Relaxed structures: YRh2P2

In YRh2P2, every Rh atom was replaced by Co, Ru or Pd. Each began in the structure of YRh2P2, and the atoms and the lattice relaxed within its symmetry.

YRh2P2 (P4/nmm), relaxed in WC (SIESTA):
{"group": "P4/nmm", "origin": 2, "cell": {"a": 4.089, "c": 9.462}, "sites": [["P", "2b", 0.25, 0.75, 0.5], ["P", "2c", 0.25, 0.25, 0.1387], ["Rh", "2a", 0.25, 0.75, 0], ["Rh", "2c", 0.25, 0.25, 0.3837], ["Y", "2c", 0.25, 0.25, 0.7425]]}

YCo2P2 (P4/nmm), spin-polarized, relaxed in PBEsol (VASP):
{"group": "P4/nmm", "origin": 2, "cell": {"a": 3.858, "c": 8.999}, "sites": [["Co", "2a", 0.25, 0.75, 0], ["Co", "2c", 0.25, 0.25, 0.3848], ["P", "2b", 0.25, 0.75, 0.5], ["P", "2c", 0.25, 0.25, 0.135], ["Y", "2c", 0.25, 0.25, 0.7444]]}

YRu2P2 (P4/nmm), relaxed in PBEsol (VASP):
{"group": "P4/nmm", "origin": 2, "cell": {"a": 4.104, "c": 9.204}, "sites": [["P", "2b", 0.25, 0.75, 0.5], ["P", "2c", 0.25, 0.25, 0.1283], ["Ru", "2a", 0.25, 0.75, 0], ["Ru", "2c", 0.25, 0.25, 0.3807], ["Y", "2c", 0.25, 0.25, 0.7389]]}

YPd2P2 (P4/nmm), relaxed in PBEsol (VASP):
{"group": "P4/nmm", "origin": 2, "cell": {"a": 4.21, "c": 9.338}, "sites": [["P", "2b", 0.25, 0.75, 0.5], ["P", "2c", 0.25, 0.25, 0.1323], ["Pd", "2a", 0.25, 0.75, 0], ["Pd", "2c", 0.25, 0.25, 0.3809], ["Y", "2c", 0.25, 0.25, 0.7431]]}

YPd2P2 (P4/nmm), relaxed in WC (SIESTA):
{"group": "P4/nmm", "origin": 2, "cell": {"a": 4.23, "c": 9.381}, "sites": [["P", "2b", 0.25, 0.75, 0.5], ["P", "2c", 0.25, 0.25, 0.1322], ["Pd", "2a", 0.25, 0.75, 0], ["Pd", "2c", 0.25, 0.25, 0.3802], ["Y", "2c", 0.25, 0.25, 0.7437]]}

YCo2P2 (P4/nmm), held on the lattice of YRh2P2, spin-polarized, relaxed in r2SCAN (VASP):
{"group": "P4/nmm", "origin": 2, "cell": {"a": 4.1, "c": 9.455}, "sites": [["Co", "2a", 0.25, 0.75, 0], ["Co", "2c", 0.25, 0.25, 0.3935], ["P", "2b", 0.25, 0.75, 0.5], ["P", "2c", 0.25, 0.25, 0.1304], ["Y", "2c", 0.25, 0.25, 0.7421]]}

YCo2P2 (P4/nmm), held on the lattice of YRh2P2, spin-polarized, relaxed in PBEsol (VASP):
{"group": "P4/nmm", "origin": 2, "cell": {"a": 4.059, "c": 9.435}, "sites": [["Co", "2a", 0.25, 0.75, 0], ["Co", "2c", 0.25, 0.25, 0.3908], ["P", "2b", 0.25, 0.75, 0.5], ["P", "2c", 0.25, 0.25, 0.1304], ["Y", "2c", 0.25, 0.25, 0.7414]]}
